Relaxed surfaces of LaMg2Ni9 (R-3m)

Miller indices refer to the conventional cell with roughly a = 4.9 Å, c = 23.5 Å. A slab's termination, or an adsorbate's site, needn't be the most stable one. Unless it was free, the lattice is the bulk crystal's, which may come from another functional.

A (0001) slab (2 La, 4 Mg and 18 Ni atoms, net moment 4.2 μB), relaxed in RPBE with the first 12 atoms held:
24
Lattice="4.9655 0 0 -2.4828 4.3003 0 0 0 29.608" pbc="T T F"
La 2.483 1.433 6.377
Ni 0 0 6.65
Ni 0 2.867 6.663
Ni 0 1.419 8.632
Ni -1.254 3.591 8.632
Ni 1.254 3.591 8.632
Mg 2.483 1.433 10.01
Ni 0 2.867 10.578
Mg 0 0 11.099
Ni 2.483 0.011 12.531
Ni 1.251 2.145 12.531
Ni 3.715 2.145 12.531
La 0 0 14.586
Ni 2.483 1.433 14.584
Ni 0 2.867 14.577
Ni -1.226 2.159 16.632
Ni 1.226 2.159 16.632
Ni 0 4.283 16.632
Mg 0 0 18.088
Ni 2.483 1.433 18.552
Mg 0 2.867 19.247
Ni 1.233 0.712 20.457
Ni 3.733 0.712 20.457
Ni 2.483 2.877 20.457

A (0001) slab with O added as an adsorbate (6 La, 12 Mg, 54 Ni and 1 O atoms, net moment 13.5 μB), relaxed in RPBE with the first 36 atoms held:
73
Lattice="0 8.6005 0 -7.4483 4.3003 0 0 0 29.608" pbc="T T F"
Ni -1.233 0.712 6.65
Ni -2.483 2.877 6.65
Ni -6.216 5.012 6.65
Ni -3.715 5.012 6.65
Ni -1.25 5.012 6.65
Ni -4.966 7.177 6.65
Ni 0 7.177 6.65
Ni -6.198 9.312 6.65
Ni -3.733 9.312 6.65
Mg -4.966 2.867 7.862
Mg 0 2.867 7.862
Mg -2.483 7.167 7.862
Ni -2.483 1.433 8.554
Ni -4.966 5.734 8.554
Ni 0 5.734 8.554
Mg 0 0 9.021
Mg -2.483 4.3 9.021
Mg -4.966 8.601 9.021
Ni -3.734 2.156 10.477
Ni -1.232 2.156 10.477
Ni -4.966 4.289 10.477
Ni 0 4.289 10.477
Ni -6.217 6.456 10.477
Ni -3.715 6.456 10.477
Ni -1.251 6.456 10.477
Ni -2.483 8.589 10.477
Ni -6.197 10.756 10.477
La 0 0 12.527
Ni -2.483 1.433 12.523
Ni -4.966 2.867 12.531
Ni 0 2.867 12.531
La -2.483 4.3 12.527
Ni -4.966 5.734 12.523
Ni 0 5.734 12.523
Ni -2.483 7.167 12.531
La -4.966 8.601 12.527
Ni -3.711 2.143 14.57
Ni -1.251 2.144 14.583
Ni -4.968 4.314 14.579
Ni 0 4.314 14.577
Ni -6.198 6.444 14.583
Ni -3.737 6.444 14.57
Ni -1.23 6.445 14.576
Ni -2.48 8.614 14.579
Ni -6.218 10.745 14.576
Mg -2.488 4.299 15.997
Mg -4.96 8.599 15.997
Mg 0 8.599 16.018
Ni 0 2.876 16.528
Ni -2.491 7.161 16.512
Ni -4.958 11.461 16.512
Mg -2.476 1.429 17.125
Mg -4.972 5.729 17.125
Mg 0 5.729 17.085
Ni 0 1.409 18.439
Ni -3.71 3.589 18.451
Ni -1.259 3.611 18.476
Ni -2.492 5.714 18.456
Ni -6.189 7.911 18.476
Ni -3.739 7.889 18.451
Ni -1.236 7.856 18.484
Ni -4.956 10.014 18.456
Ni -6.213 12.156 18.484
Ni -4.855 2.824 20.428
Ni 0 2.938 20.414
Ni -2.58 4.332 20.443
Ni -2.593 7.124 20.428
Ni -4.868 8.633 20.443
Ni 0 8.55 20.431
La 0 5.736 20.671
La -2.313 1.429 20.938
La -5.135 5.729 20.938
O 0 1.455 21.726

A (0001) slab with OH added as an adsorbate (1 H, 6 La, 12 Mg, 54 Ni and 1 O atoms, net moment 13 μB), relaxed in RPBE with the first 36 atoms held:
74
Lattice="0 8.6005 0 -7.4483 4.3003 0 0 0 29.608" pbc="T T F"
Ni -1.233 0.712 6.65
Ni -2.483 2.877 6.65
Ni -6.216 5.012 6.65
Ni -3.715 5.012 6.65
Ni -1.25 5.012 6.65
Ni -4.966 7.177 6.65
Ni 0 7.177 6.65
Ni -6.198 9.312 6.65
Ni -3.733 9.312 6.65
Mg -4.966 2.867 7.862
Mg 0 2.867 7.862
Mg -2.483 7.167 7.862
Ni -2.483 1.433 8.554
Ni -4.966 5.734 8.554
Ni 0 5.734 8.554
Mg 0 0 9.021
Mg -2.483 4.3 9.021
Mg -4.966 8.601 9.021
Ni -3.734 2.156 10.477
Ni -1.232 2.156 10.477
Ni -4.966 4.289 10.477
Ni 0 4.289 10.477
Ni -6.217 6.456 10.477
Ni -3.715 6.456 10.477
Ni -1.251 6.456 10.477
Ni -2.483 8.589 10.477
Ni -6.197 10.756 10.477
La 0 0 12.527
Ni -2.483 1.433 12.523
Ni -4.966 2.867 12.531
Ni 0 2.867 12.531
La -2.483 4.3 12.527
Ni -4.966 5.734 12.523
Ni 0 5.734 12.523
Ni -2.483 7.167 12.531
La -4.966 8.601 12.527
Ni -3.715 2.145 14.584
Ni -1.253 2.142 14.575
Ni -4.966 4.311 14.584
Ni 0 4.312 14.571
Ni -6.196 6.441 14.576
Ni -3.734 6.444 14.571
Ni -1.228 6.445 14.576
Ni -2.482 8.614 14.575
Ni -6.216 10.746 14.584
Mg 0 0 16.022
Mg -2.481 4.301 15.996
Mg -4.965 8.599 15.996
Ni -4.968 2.868 16.543
Ni -7.447 7.164 16.513
Ni -2.479 7.168 16.513
Mg -2.483 1.434 17.083
Mg -4.968 5.729 17.086
Mg -7.446 10.039 17.086
Ni -2.482 5.716 18.441
Ni -6.191 7.892 18.441
Ni -0.012 1.43 18.488
Ni -6.221 3.592 18.504
Ni -3.701 3.588 18.487
Ni -1.254 3.593 18.451
Ni -3.739 7.891 18.451
Ni -1.245 7.895 18.488
Ni -4.958 10.012 18.487
Ni -2.413 4.355 20.446
Ni -2.56 7.106 20.429
Ni -7.434 7.265 20.429
Ni -4.978 8.513 20.446
Ni -0.132 0.076 20.495
Ni -4.808 2.776 20.48
La -2.476 1.43 20.678
La -5.012 5.654 20.679
La -7.402 10.114 20.679
O -6.14 3.545 21.9
H -6.085 3.513 22.871
